Relaxed point defects in MgCdZn2Se4 (I-42m)

Each is one defect in a periodic cell, named by the atoms that it adds and removes. Nearby atoms may have rearranged, and its site needn't be the most stable one. Unless it was free, the lattice is the bulk crystal's, which may come from another functional.

Se in place of one Mg atom (Cd6Mg5Se25Zn12, charge -1, atomic moments summing to 0.6 μB), loosely relaxed in r2SCAN+rVV10:
48
Lattice="2.8974 -8.6923 -5.8868 2.8974 8.6923 -5.8868 8.6923 -2.8974 5.8868" pbc="T T T"
Zn 5.684 -2.862 -8.924
Zn 8.774 -0.132 -8.604
Zn 5.725 2.949 -8.599
Se 4.218 -4.272 -7.561
Se 7.24 -1.592 -7.428
Se 4.229 1.425 -7.431
Cd 5.682 -5.871 -6.104
Mg 8.689 -2.97 -5.866
Cd 5.779 -0.038 -5.898
Mg 8.692 2.876 -5.904
Cd 5.649 5.935 -5.869
Se 3.635 -7.783 -5.826
Cd 11.711 -0.159 -5.836
Se 7.206 -4.385 -4.377
Se 13.155 -4.211 -4.392
Se 4.284 -1.541 -4.35
Se 10.094 -1.547 -4.293
Se 7.277 1.458 -4.342
Se 4.278 4.306 -4.322
Se 4.659 -6.981 -3.748
Zn 8.618 -5.839 -2.98
Zn 5.758 -2.969 -2.983
Zn 11.601 -3.049 -2.992
Zn 2.852 -0.062 -2.994
Zn 8.686 -0.03 -2.959
Zn 5.795 2.893 -2.988
Zn 11.573 2.854 -2.975
Zn 8.655 5.749 -2.999
Se 1.327 -1.395 -1.665
Se 4.394 1.362 -1.677
Se 10.11 -4.435 -1.595
Se 7.167 -1.448 -1.625
Se 10.141 1.401 -1.594
Se 7.198 4.352 -1.604
Se 7.31 -7.269 -1.449
Se 4.347 -4.284 -1.44
Mg 11.536 -5.838 -0.018
Cd 8.67 -2.9 -0.025
Mg 5.762 -0.015 -0.044
Mg 11.546 -0.002 -0.003
Cd 8.76 2.974 0.045
Se 7.198 -4.413 1.544
Se 7.156 1.443 1.487
Se 10.211 -7.279 1.615
Se 4.349 -1.385 1.581
Se 10.135 -1.411 1.56
Zn 8.583 0.012 2.878
Se 7.253 -1.531 4.182

Se in place of one Mg atom (Cd6Mg5Se25Zn12, charge -3, atomic moments summing to 0.7 μB), loosely relaxed in r2SCAN+rVV10:
48
Lattice="2.8974 -8.6923 -5.8868 2.8974 8.6923 -5.8868 8.6923 -2.8974 5.8868" pbc="T T T"
Zn 5.647 -2.926 -8.955
Zn 9.036 -0.347 -8.435
Se 4.202 -4.33 -7.582
Se 4.28 1.462 -7.524
Se 7.251 -1.727 -7.412
Cd 5.816 -0.028 -6.006
Cd 5.495 -5.912 -5.798
Mg 8.708 -3.053 -5.832
Se 3.27 -7.091 -5.091
Se 13.165 -4.232 -4.436
Se 4.276 -1.472 -4.391
Se 10.16 -1.541 -4.364
Se 7.266 1.487 -4.422
Se 4.255 4.283 -4.384
Se 7.211 -4.419 -4.29
Zn 8.73 0.011 -3.064
Zn 2.92 -5.752 -2.993
Zn 11.626 -3.03 -3.01
Zn 5.722 -2.903 -2.974
Zn 2.759 -0.084 -2.974
Zn 5.725 2.849 -2.996
Se 5.148 -6.949 -2.87
Zn 8.624 -5.967 -2.895
Se 7.188 -1.37 -1.681
Se 10.141 1.451 -1.658
Se 7.177 4.319 -1.663
Se 10.125 -4.419 -1.634
Se 1.137 -1.164 -1.567
Se 4.237 1.426 -1.608
Se 4.249 -4.132 -1.486
Se 7.719 -7.524 -1.238
Mg 5.74 -5.999 -0.424
Cd 8.611 -2.924 -0.061
Cd 2.578 -2.685 -0.122
Mg 5.707 0.002 -0.093
Mg 11.553 -0.004 -0.113
Mg 11.523 -5.847 -0.033
Cd 8.744 2.96 0.012
Cd 9.348 -9.091 0.182
Se 7.048 -4.51 1.311
Se 10.143 -1.416 1.448
Se 4.291 -1.441 1.467
Se 7.15 1.41 1.45
Se 10.12 -7.025 1.706
Zn 5.71 -2.985 2.69
Zn 8.611 -5.582 2.899
Zn 8.55 -0.084 2.854
Se 7.277 -1.763 3.987

Se in place of one Zn atom (Cd6Mg6Se25Zn11, charge +1, atomic moments summing to 0.6 μB), relaxed in r2SCAN+rVV10:
48
Lattice="2.8974 -8.6923 -5.8868 2.8974 8.6923 -5.8868 8.6923 -2.8974 5.8868" pbc="T T T"
Zn 5.777 -2.904 -8.849
Zn 8.791 -0.126 -8.758
Se 6.111 2.579 -8.564
Se 4.269 -4.286 -7.487
Se 7.253 -1.5 -7.472
Se 4.141 1.327 -7.401
Cd 5.842 -5.689 -5.977
Mg 8.686 -2.903 -5.907
Cd 5.804 -0.041 -5.843
Mg 8.73 2.89 -5.847
Cd 5.708 5.851 -5.841
Se 4.493 -7.413 -4.404
Se 7.284 -4.302 -4.308
Se 13.062 -4.312 -4.323
Se 4.276 -1.488 -4.305
Se 10.078 -1.47 -4.345
Se 7.271 1.494 -4.325
Se 4.299 4.293 -4.303
Zn 11.463 -2.987 -3.045
Zn 5.879 -2.78 -3.021
Zn 8.703 0.022 -2.961
Zn 8.666 -5.824 -2.946
Zn 2.894 0.024 -2.949
Zn 5.802 2.892 -2.944
Zn 8.695 5.789 -2.926
Se 10.154 -10.143 -1.586
Se 7.177 -7.21 -1.579
Se 10.123 -4.402 -1.586
Se 1.404 -1.375 -1.58
Se 7.229 -1.366 -1.58
Se 4.379 1.415 -1.586
Se 10.169 1.432 -1.596
Se 7.198 4.383 -1.589
Se 4.518 -4.209 -1.497
Cd 8.698 -8.656 0.011
Mg 11.563 -5.781 -0.009
Cd 8.684 -2.88 -0.005
Mg 5.793 0.018 -0.007
Mg 11.532 0.042 0.016
Cd 8.668 2.886 -0.011
Mg 11.514 5.787 -0.048
Se 10.121 -7.135 1.581
Se 7.208 -4.352 1.586
Se 4.418 -1.442 1.558
Se 10.167 -1.407 1.58
Se 7.19 1.415 1.578
Zn 8.679 0.002 2.924
Zn 8.664 -5.746 2.959

Mg in place of one Se atom (Cd6Mg7Se23Zn12, charge +2), loosely relaxed in r2SCAN+rVV10:
48
Lattice="2.8974 -8.6923 -5.8868 2.8974 8.6923 -5.8868 8.6923 -2.8974 5.8868" pbc="T T T"
Zn 5.766 -2.941 -8.925
Zn 9.065 -0.547 -8.56
Zn 5.291 3.239 -8.611
Se 4.313 -4.34 -7.545
Se 7.223 -1.536 -7.47
Se 4.264 1.433 -7.496
Cd 5.279 -6.276 -6.002
Mg 8.587 -3.033 -5.897
Cd 5.801 0.025 -5.858
Cd 5.689 5.838 -5.853
Mg 3.135 -8.448 -5.828
Cd 11.584 -0.166 -5.824
Mg 8.661 2.865 -5.804
Se 7.093 -4.498 -4.388
Se 13.221 -4.174 -4.368
Se 4.279 -1.519 -4.387
Se 9.992 -1.563 -4.339
Se 7.256 1.475 -4.27
Se 4.306 4.264 -4.35
Mg 5.386 -6.218 -3.294
Zn 8.756 -5.783 -3.06
Zn 5.816 -2.84 -3.053
Zn 11.561 -2.949 -3.043
Zn 2.92 -0.018 -3.005
Zn 8.686 -0.012 -2.931
Zn 5.78 2.917 -2.918
Zn 11.523 2.972 -2.912
Zn 8.772 5.728 -2.916
Se 7.153 -7.244 -1.651
Se 4.353 -4.446 -1.657
Se 10.212 -10.161 -1.582
Se 10.16 -4.402 -1.65
Se 1.423 -1.371 -1.585
Se 7.178 -1.442 -1.62
Se 4.326 1.427 -1.621
Se 10.185 1.406 -1.598
Se 7.216 4.392 -1.582
Mg 11.607 -5.818 -0.117
Cd 8.705 -2.896 -0.059
Mg 5.808 0.067 -0.098
Mg 11.53 -0.042 0.001
Cd 8.801 2.989 -0.011
Se 10.044 -7.105 1.465
Se 7.218 -4.377 1.528
Se 4.518 -1.51 1.474
Se 7.238 1.45 1.476
Se 10.141 -1.447 1.565
Zn 8.659 0.029 2.87

Mg in place of one Se atom (Cd6Mg7Se23Zn12, charge +4), loosely relaxed in r2SCAN+rVV10:
48
Lattice="2.8974 -8.6923 -5.8868 2.8974 8.6923 -5.8868 8.6923 -2.8974 5.8868" pbc="T T T"
Zn 5.781 -2.877 -8.981
Zn 9.209 -0.529 -8.617
Zn 5.24 3.382 -8.597
Se 4.292 -4.258 -7.604
Se 7.23 -1.35 -7.51
Se 4.445 1.395 -7.498
Mg 7.201 1.388 -7.326
Cd 6.108 -5.545 -6.371
Mg 8.689 -2.908 -5.911
Cd 11.473 -0.033 -5.925
Cd 5.793 5.71 -5.908
Cd 5.606 -0.205 -5.525
Se 7.337 1.493 -4.493
Se 7.224 -4.355 -4.39
Se 13.117 -4.234 -4.379
Se 10.085 -1.512 -4.334
Se 4.309 4.296 -4.349
Se 4.117 -1.686 -4.213
Zn 8.727 -5.774 -3.088
Zn 5.813 -2.944 -3.006
Zn 11.556 -2.947 -3.034
Zn 2.823 0.034 -2.996
Zn 8.708 -0.022 -2.987
Zn 5.855 2.922 -3.049
Se 4.468 1.343 -1.753
Se 10.147 -10.02 -1.662
Se 7.066 -7.177 -1.693
Se 4.388 -4.567 -1.653
Se 10.145 -4.387 -1.669
Se 7.18 -1.433 -1.696
Se 1.491 -1.452 -1.592
Se 10.173 1.407 -1.639
Se 7.205 4.411 -1.648
Mg 11.326 5.602 -0.391
Mg 11.554 -5.812 -0.142
Cd 8.752 -2.805 -0.132
Mg 5.877 0.041 -0.104
Mg 11.593 0.002 -0.057
Cd 8.696 2.917 -0.052
Mg 6.031 -5.602 0.153
Se 10.016 -7.111 1.417
Se 4.521 -1.517 1.388
Se 10.203 -1.398 1.501
Se 7.213 1.435 1.502
Se 7.37 -4.209 1.627
Zn 8.722 0.027 2.79
Zn 5.838 -2.885 2.943
Zn 8.665 -5.754 2.957

Mg in place of one Se atom (Cd6Mg7Se23Zn12, charge -2), relaxed in r2SCAN+rVV10:
48
Lattice="2.8974 -8.6923 -5.8868 2.8974 8.6923 -5.8868 8.6923 -2.8974 5.8868" pbc="T T T"
Zn 8.139 -0.548 -9.393
Zn 5.746 2.634 -9.123
Zn 5.786 -2.828 -8.89
Se 4.199 -4.144 -7.631
Se 4.205 1.481 -7.416
Se 7.247 -1.666 -7.319
Cd 5.092 -6.314 -6.392
Cd 11.484 -0.063 -5.973
Cd 5.748 -0.025 -5.93
Mg 8.591 -3.144 -5.807
Mg 3.474 -8.282 -5.345
Se 13.194 -4.116 -4.365
Se 7.329 1.475 -4.406
Se 4.355 4.383 -4.354
Se 7.046 -4.543 -4.319
Se 10.021 -1.579 -4.338
Se 4.282 -1.524 -4.307
Mg 5.303 -6.603 -3.638
Zn 8.693 -0.002 -2.976
Zn 5.883 2.93 -3.043
Zn 8.656 -5.777 -2.904
Zn 5.778 -2.939 -2.909
Zn 11.59 -2.911 -2.941
Zn 2.919 -0.025 -2.898
Se 7.098 -7.213 -1.674
Se 4.484 1.47 -1.703
Se 4.322 -4.368 -1.57
Se 10.145 -4.369 -1.572
Se 7.205 -1.399 -1.599
Se 10.169 1.422 -1.58
Se 7.252 4.382 -1.58
Se 1.378 -1.322 -1.497
Se 10.312 -10.202 -1.42
Mg 11.53 -5.839 0.018
Mg 5.835 -5.719 -0.041
Cd 8.697 -2.849 0.025
Cd 3 -2.741 0.01
Mg 5.772 0.049 -0.042
Mg 11.567 0.034 0.043
Cd 8.795 2.987 0.042
Se 10.038 -7.223 1.534
Se 7.19 1.485 1.527
Se 7.256 -4.393 1.598
Se 4.615 -1.448 1.65
Se 10.166 -1.378 1.634
Zn 8.76 -5.757 2.998
Zn 5.965 -2.889 3.05
Zn 8.582 0.035 2.959

Mg in place of one Se atom (Cd6Mg7Se23Zn12, charge -4), loosely relaxed in r2SCAN+rVV10:
48
Lattice="2.8974 -8.6923 -5.8868 2.8974 8.6923 -5.8868 8.6923 -2.8974 5.8868" pbc="T T T"
Zn 5.728 -2.926 -8.869
Mg 6.17 0.39 -8.674
Se 4.287 -4.319 -7.541
Se 7.105 -1.589 -7.297
Se 4.183 1.257 -7.236
Mg 8.761 -2.854 -5.868
Mg 2.899 2.918 -5.839
Mg 3.408 -8.112 -5.659
Cd 5.546 -5.992 -5.652
Cd 5.688 -0.163 -5.558
Se 13.166 -4.161 -4.366
Se 4.359 4.383 -4.371
Se 7.36 -4.245 -4.324
Se 10.196 -1.454 -4.306
Se 7.336 1.473 -4.333
Se 4.173 -1.634 -4.115
Zn 5.58 -8.004 -3.956
Zn 3.572 -5.975 -3.902
Zn 5.823 2.933 -2.991
Zn 8.583 -5.842 -2.918
Zn 11.522 -3.002 -2.899
Zn 8.737 -0.025 -2.934
Zn 5.83 -3.024 -2.842
Zn 2.839 0.02 -2.813
Se 7.093 -7.332 -1.734
Se 4.324 -4.504 -1.658
Se 7.21 -1.4 -1.555
Se 4.402 1.504 -1.643
Se 7.244 4.401 -1.58
Se 10.241 -10.243 -1.495
Se 10.138 -4.497 -1.536
Se 1.308 -1.302 -1.459
Se 10.174 1.428 -1.539
Cd 8.754 -8.523 -0.082
Mg 5.828 -5.845 -0.145
Cd 3.053 -2.803 -0.11
Cd 8.689 -2.93 0.022
Mg 5.688 0.003 -0.018
Mg 11.559 -5.957 0.056
Cd 8.698 2.926 0.082
Se 7.161 -4.44 1.535
Se 4.42 -1.407 1.628
Se 10.151 -1.403 1.598
Se 7.159 1.382 1.565
Se 10.136 -7.207 1.705
Zn 5.862 -2.845 2.928
Zn 8.73 -5.711 2.973
Zn 8.611 -0.025 2.995

Mg in place of one Se atom (Cd6Mg7Se23Zn12, charge +3, atomic moments summing to 0.3 μB), relaxed in r2SCAN+rVV10:
48
Lattice="2.8974 -8.6923 -5.8868 2.8974 8.6923 -5.8868 8.6923 -2.8974 5.8868" pbc="T T T"
Zn 5.783 -2.955 -8.923
Zn 9.026 -0.487 -8.551
Zn 5.319 3.245 -8.567
Se 4.242 -4.297 -7.561
Se 7.208 -1.533 -7.48
Se 4.276 1.428 -7.5
Cd 5.762 -5.812 -6.158
Mg 8.642 -2.969 -5.926
Cd 5.805 0.028 -5.867
Cd 11.586 -0.166 -5.789
Mg 8.663 2.872 -5.787
Cd 5.656 5.808 -5.798
Se 4.286 -1.492 -4.378
Se 7.195 -4.391 -4.298
Se 13.141 -4.245 -4.329
Se 9.991 -1.543 -4.314
Se 7.268 1.456 -4.281
Se 4.285 4.218 -4.322
Mg 5.509 -6.08 -3.247
Zn 8.82 -5.815 -2.985
Zn 11.539 -2.918 -3.02
Zn 5.781 -2.757 -2.986
Zn 2.886 -0.014 -3.028
Zn 11.506 2.89 -2.957
Zn 8.698 5.726 -2.957
Zn 8.673 -0.003 -2.911
Zn 5.808 2.88 -2.939
Se 1.458 -1.473 -1.654
Se 10.126 -10.128 -1.646
Se 7.171 -7.23 -1.623
Se 4.367 -4.412 -1.628
Se 10.17 -4.377 -1.615
Se 7.2 -1.431 -1.583
Se 4.377 1.345 -1.645
Se 10.175 1.393 -1.586
Se 7.201 4.369 -1.588
Mg 11.437 5.635 -0.284
Mg 11.592 -5.78 -0.071
Mg 5.818 0.021 -0.052
Cd 8.681 -2.918 -0.033
Mg 11.53 -0.062 -0.014
Cd 8.738 2.926 -0.01
Se 10.082 -7.145 1.468
Se 4.451 -1.493 1.483
Se 7.222 1.417 1.511
Se 7.207 -4.383 1.554
Se 10.138 -1.455 1.558
Zn 8.676 -0.011 2.849

Mg in place of one Se atom (Cd6Mg7Se23Zn12, charge +1, atomic moments summing to 0.4 μB), relaxed in r2SCAN+rVV10:
48
Lattice="2.8974 -8.6923 -5.8868 2.8974 8.6923 -5.8868 8.6923 -2.8974 5.8868" pbc="T T T"
Zn 5.781 -2.902 -8.94
Zn 5.534 2.982 -8.72
Zn 8.877 -0.346 -8.617
Se 4.314 -4.282 -7.567
Se 4.221 1.427 -7.463
Se 7.223 -1.568 -7.434
Cd 5.172 -6.372 -6.13
Mg 8.574 -3.075 -5.878
Cd 5.777 0.009 -5.883
Cd 5.727 5.848 -5.874
Mg 3.156 -8.413 -5.845
Cd 11.578 -0.132 -5.826
Mg 8.691 2.907 -5.815
Se 7.055 -4.537 -4.384
Se 13.221 -4.146 -4.39
Se 4.284 -1.53 -4.371
Se 4.318 4.286 -4.355
Se 9.993 -1.581 -4.344
Se 7.274 1.468 -4.319
Mg 5.318 -6.286 -3.329
Zn 8.739 -5.772 -3.043
Zn 5.82 -2.865 -3.024
Zn 11.565 -2.948 -3.021
Zn 2.928 -0.023 -2.988
Zn 8.684 -0.013 -2.955
Zn 5.799 2.898 -2.956
Zn 11.569 2.929 -2.917
Zn 8.732 5.78 -2.912
Se 10.194 -10.152 -1.583
Se 7.205 -7.203 -1.602
Se 4.381 -4.386 -1.596
Se 10.158 -4.4 -1.629
Se 1.412 -1.379 -1.59
Se 7.193 -1.434 -1.613
Se 4.371 1.427 -1.642
Se 10.173 1.405 -1.604
Se 7.208 4.383 -1.594
Mg 11.589 -5.837 -0.084
Mg 5.798 0.054 -0.081
Cd 8.71 -2.888 -0.033
Mg 11.532 -0.017 0.006
Cd 8.798 2.992 -0.014
Se 10.119 -7.19 1.535
Se 4.448 -1.433 1.533
Se 7.235 1.458 1.48
Se 7.227 -4.363 1.573
Se 10.151 -1.428 1.585
Zn 8.656 0.045 2.896

Mg in place of one Se atom (Cd6Mg7Se23Zn12, charge -3, atomic moments summing to 0.4 μB), relaxed in r2SCAN+rVV10:
48
Lattice="2.8974 -8.6923 -5.8868 2.8974 8.6923 -5.8868 8.6923 -2.8974 5.8868" pbc="T T T"
Zn 5.757 -2.904 -8.817
Mg 6.147 0.403 -8.63
Se 4.313 -4.303 -7.502
Se 7.13 -1.559 -7.265
Se 4.167 1.264 -7.203
Mg 8.708 -2.91 -5.833
Mg 2.896 2.931 -5.8
Mg 3.393 -8.151 -5.618
Cd 5.476 -6.089 -5.628
Cd 5.691 -0.153 -5.526
Se 7.273 -4.328 -4.344
Se 13.187 -4.143 -4.333
Se 10.162 -1.464 -4.319
Se 7.344 1.495 -4.324
Se 4.367 4.395 -4.338
Se 4.167 -1.631 -4.106
Zn 5.588 -8.244 -3.959
Zn 3.412 -5.95 -3.879
Zn 5.835 2.937 -2.972
Zn 8.577 -5.854 -2.941
Zn 5.82 -3.026 -2.854
Zn 11.523 -2.961 -2.9
Zn 8.745 -0.005 -2.938
Zn 2.86 0.026 -2.802
Se 7.068 -7.345 -1.77
Se 4.309 -4.514 -1.674
Se 10.108 -4.465 -1.584
Se 7.239 -1.417 -1.592
Se 4.415 1.511 -1.616
Se 7.25 4.434 -1.581
Se 10.261 -10.208 -1.493
Se 1.327 -1.316 -1.454
Se 10.202 1.434 -1.542
Mg 5.83 -5.84 -0.154
Cd 8.691 -8.576 -0.11
Cd 3.032 -2.838 -0.103
Mg 5.788 0.029 -0.058
Mg 11.559 -5.868 0
Cd 8.709 -2.909 0.03
Cd 8.739 2.967 0.051
Se 7.175 -4.433 1.533
Se 4.507 -1.43 1.542
Se 10.099 -7.166 1.591
Se 10.156 -1.399 1.628
Se 7.208 1.428 1.552
Zn 5.897 -2.844 2.941
Zn 8.735 -5.71 2.967
Zn 8.643 0.024 2.997

Cd in place of one Se atom (Cd7Mg6Se23Zn12, charge +2), relaxed in r2SCAN+rVV10:
48
Lattice="2.8974 -8.6923 -5.8868 2.8974 8.6923 -5.8868 8.6923 -2.8974 5.8868" pbc="T T T"
Zn 5.801 -2.926 -8.889
Zn 5.408 3.268 -8.57
Zn 9.052 -0.407 -8.529
Se 4.267 -4.291 -7.52
Se 4.309 1.458 -7.482
Se 7.247 -1.518 -7.447
Cd 5.932 -5.647 -6.116
Cd 11.547 -0.047 -5.875
Mg 8.673 2.88 -5.874
Cd 5.759 5.752 -5.873
Mg 8.67 -2.944 -5.842
Cd 5.828 0.042 -5.84
Se 7.226 -4.366 -4.277
Se 13.14 -4.238 -4.306
Se 4.31 -1.475 -4.347
Se 10.062 -1.487 -4.3
Se 7.3 1.498 -4.28
Se 4.313 4.266 -4.303
Cd 4.467 -7.126 -3.922
Zn 8.739 -5.829 -2.983
Zn 11.548 -2.9 -2.982
Zn 5.775 -2.847 -2.976
Zn 2.896 -0.003 -2.994
Zn 11.53 2.928 -2.957
Zn 8.712 5.741 -2.954
Zn 8.695 0.013 -2.909
Zn 5.822 2.896 -2.925
Se 10.151 -10.136 -1.62
Se 7.187 -7.205 -1.613
Se 4.387 -4.398 -1.618
Se 10.161 -4.383 -1.617
Se 1.458 -1.446 -1.616
Se 7.2 -1.426 -1.6
Se 4.389 1.368 -1.605
Se 10.196 1.419 -1.573
Se 7.205 4.398 -1.563
Mg 11.602 -5.746 -0.046
Cd 8.691 -2.898 -0.032
Mg 5.846 0.02 -0.023
Mg 11.567 -0.02 0.007
Cd 8.737 2.936 -0.002
Se 10.107 -7.133 1.488
Se 7.202 -4.38 1.538
Se 4.442 -1.473 1.503
Se 7.243 1.427 1.541
Se 10.169 -1.436 1.562
Zn 8.696 -0.015 2.88
Mg 8.614 -2.978 5.699

Cd in place of one Se atom (Cd7Mg6Se23Zn12, charge +4), loosely relaxed in r2SCAN+rVV10:
48
Lattice="2.8974 -8.6923 -5.8868 2.8974 8.6923 -5.8868 8.6923 -2.8974 5.8868" pbc="T T T"
Zn 5.807 -3.059 -8.88
Cd 5.972 0.174 -8.867
Zn 9.224 -0.403 -8.451
Zn 5.414 3.438 -8.482
Se 4.262 -4.303 -7.511
Se 7.303 -1.5 -7.407
Se 4.312 1.525 -7.418
Cd 6.08 -5.532 -6.199
Mg 2.933 -2.833 -5.932
Cd 11.575 -0.003 -5.89
Cd 5.807 5.765 -5.894
Mg 8.769 -2.993 -5.688
Cd 5.851 0.066 -5.579
Se 13.072 -4.29 -4.331
Se 4.289 -1.488 -4.301
Se 10.091 -1.403 -4.289
Se 4.39 4.289 -4.293
Se 7.216 -4.348 -4.238
Se 7.377 1.567 -4.212
Zn 8.729 -5.818 -2.977
Zn 2.911 0.047 -2.981
Zn 11.398 -2.866 -2.933
Zn 5.784 -2.818 -2.933
Zn 8.717 0.032 -2.86
Zn 5.85 2.912 -2.882
Se 10.128 -10.084 -1.658
Se 7.211 -7.168 -1.584
Se 4.437 -4.387 -1.588
Se 10.148 -4.39 -1.592
Se 1.517 -1.462 -1.648
Se 7.216 -1.389 -1.59
Se 4.431 1.372 -1.608
Se 10.286 1.463 -1.607
Se 7.211 4.502 -1.578
Mg 11.137 5.335 -0.607
Cd 8.538 2.757 -0.211
Mg 5.811 -5.787 0.025
Cd 8.666 -2.889 -0.035
Mg 5.867 0.039 -0.001
Mg 11.502 0.107 0.131
Se 10.162 -7.154 1.464
Se 4.422 -1.43 1.481
Se 10.178 -1.449 1.548
Se 7.216 -4.358 1.56
Se 7.262 1.44 1.579
Zn 8.728 -5.737 2.838
Zn 5.822 -2.872 2.857
Zn 8.737 -0.035 2.862

Cd in place of one Se atom (Cd7Mg6Se23Zn12, charge -2), relaxed in r2SCAN+rVV10:
48
Lattice="2.8974 -8.6923 -5.8868 2.8974 8.6923 -5.8868 8.6923 -2.8974 5.8868" pbc="T T T"
Zn 8.638 -0.453 -8.968
Zn 5.828 -2.815 -8.842
Se 4.229 -4.166 -7.613
Se 4.218 1.543 -7.393
Se 7.313 -1.709 -7.268
Cd 5.12 -6.243 -6.176
Cd 5.818 0.021 -5.984
Cd 11.574 -0.041 -5.901
Mg 8.619 -3.168 -5.711
Se 7.019 -4.588 -4.365
Se 4.331 -1.49 -4.375
Se 7.316 1.498 -4.373
Se 13.269 -4.085 -4.35
Se 10.07 -1.549 -4.32
Se 4.349 4.379 -4.318
Cd 4.422 -7.22 -3.739
Zn 8.577 -5.85 -2.951
Zn 5.786 -2.97 -2.989
Zn 2.971 0.005 -2.978
Zn 8.699 0.003 -2.976
Zn 5.862 2.923 -2.98
Zn 11.548 2.916 -2.96
Zn 2.864 -5.554 -2.91
Zn 11.624 -2.864 -2.926
Se 10.127 -4.38 -1.655
Se 1.444 -1.427 -1.664
Se 4.415 1.483 -1.653
Se 7.173 -7.32 -1.604
Se 7.203 -1.406 -1.644
Se 10.16 1.433 -1.569
Se 10.25 -10.21 -1.521
Se 7.258 4.379 -1.549
Se 4.345 -4.174 -1.427
Mg 5.795 -5.797 -0.123
Mg 5.817 0.073 -0.081
Mg 11.54 -5.774 -0.04
Cd 8.7 -2.866 -0.032
Mg 0.431 0.211 -0.015
Cd 2.93 -2.648 0.138
Mg 11.558 0.049 0.062
Cd 8.834 3.025 0.081
Se 10.077 -7.128 1.539
Se 7.218 -4.42 1.507
Se 7.226 1.485 1.511
Se 4.707 -1.453 1.627
Se 10.15 -1.395 1.603
Zn 8.619 0.035 2.941
Zn 5.951 -2.981 3.012

Cd in place of one Se atom (Cd7Mg6Se23Zn12, charge -4), relaxed in r2SCAN+rVV10:
48
Lattice="2.8974 -8.6923 -5.8868 2.8974 8.6923 -5.8868 8.6923 -2.8974 5.8868" pbc="T T T"
Zn 7.886 -0.693 -9.699
Zn 5.209 2.12 -9.677
Zn 5.717 -2.941 -8.827
Se 4.295 -4.348 -7.454
Se 7.241 -1.716 -7.358
Se 4.125 1.467 -7.353
Cd 5.845 0.026 -6.032
Mg 2.954 -2.891 -5.874
Mg 8.723 -2.996 -5.82
Cd 5.347 -6.324 -5.69
Mg 3.23 -8.364 -5.513
Se 13.078 -4.296 -4.354
Se 10.147 -1.447 -4.364
Se 7.338 1.526 -4.43
Se 4.348 4.366 -4.368
Se 7.265 -4.369 -4.317
Se 4.387 -1.432 -4.326
Cd 4.769 -6.909 -2.99
Zn 11.593 -2.91 -2.961
Zn 8.747 0.06 -3.033
Zn 5.83 2.899 -3.033
Zn 8.657 -5.78 -2.894
Zn 5.867 -2.903 -2.923
Zn 2.951 0.021 -2.936
Se 10.203 -4.382 -1.57
Se 7.295 -1.324 -1.614
Se 1.351 -1.248 -1.591
Se 4.43 1.495 -1.632
Se 10.186 1.495 -1.626
Se 7.237 4.387 -1.631
Se 10.252 -10.291 -1.53
Se 7.326 -7.223 -1.517
Se 4.399 -4.227 -1.542
Mg 5.858 -5.722 -0.138
Mg 5.792 0.044 -0.058
Cd 8.908 -8.625 0.01
Cd 8.75 -2.844 -0.016
Cd 2.939 -2.664 -0.023
Mg 11.534 0.087 0.023
Cd 8.68 2.917 0.02
Se 7.223 -4.35 1.508
Se 4.557 -1.359 1.623
Se 10.175 -1.35 1.604
Se 7.2 1.408 1.57
Se 10.215 -7.036 1.667
Zn 8.73 -5.642 2.93
Zn 5.885 -2.873 2.927
Zn 8.627 -0.011 3.023

Cd in place of one Se atom (Cd7Mg6Se23Zn12, charge +3, atomic moments summing to 0.5 μB), relaxed in r2SCAN+rVV10:
48
Lattice="2.8974 -8.6923 -5.8868 2.8974 8.6923 -5.8868 8.6923 -2.8974 5.8868" pbc="T T T"
Cd 6.307 0.499 -9.209
Zn 5.792 -3.012 -8.852
Zn 5.484 3.298 -8.551
Zn 9.079 -0.322 -8.542
Se 4.252 -4.312 -7.49
Se 7.24 -1.494 -7.43
Se 4.328 1.448 -7.447
Cd 6.042 -5.56 -6.15
Mg 2.912 -2.851 -5.906
Cd 11.553 -0.023 -5.875
Mg 8.696 2.893 -5.858
Cd 5.786 5.756 -5.872
Mg 8.712 -2.934 -5.771
Mg 2.871 2.933 -5.829
Cd 5.827 0.035 -5.684
Se 13.114 -4.253 -4.276
Se 4.29 -1.491 -4.296
Se 10.079 -1.442 -4.276
Se 4.347 4.28 -4.282
Se 7.233 -4.334 -4.246
Se 7.333 1.528 -4.24
Zn 8.726 -5.819 -2.965
Zn 2.896 0.026 -2.976
Zn 11.459 -2.886 -2.932
Zn 5.783 -2.83 -2.929
Zn 8.697 0.026 -2.872
Zn 5.836 2.901 -2.894
Se 10.117 -10.104 -1.651
Se 7.206 -7.184 -1.579
Se 4.418 -4.386 -1.577
Se 10.15 -4.393 -1.581
Se 1.488 -1.474 -1.641
Se 7.209 -1.401 -1.573
Se 4.407 1.368 -1.594
Se 10.242 1.436 -1.577
Se 7.201 4.452 -1.557
Mg 11.292 5.498 -0.439
Cd 8.645 2.855 -0.089
Cd 8.674 -2.892 -0.013
Mg 5.852 0.032 0.006
Se 10.145 -7.175 1.496
Se 4.417 -1.44 1.505
Se 7.208 -4.371 1.567
Se 10.182 -1.433 1.558
Se 7.252 1.442 1.575
Zn 8.684 -5.777 2.881
Zn 5.795 -2.912 2.896
Zn 8.714 -0.027 2.875
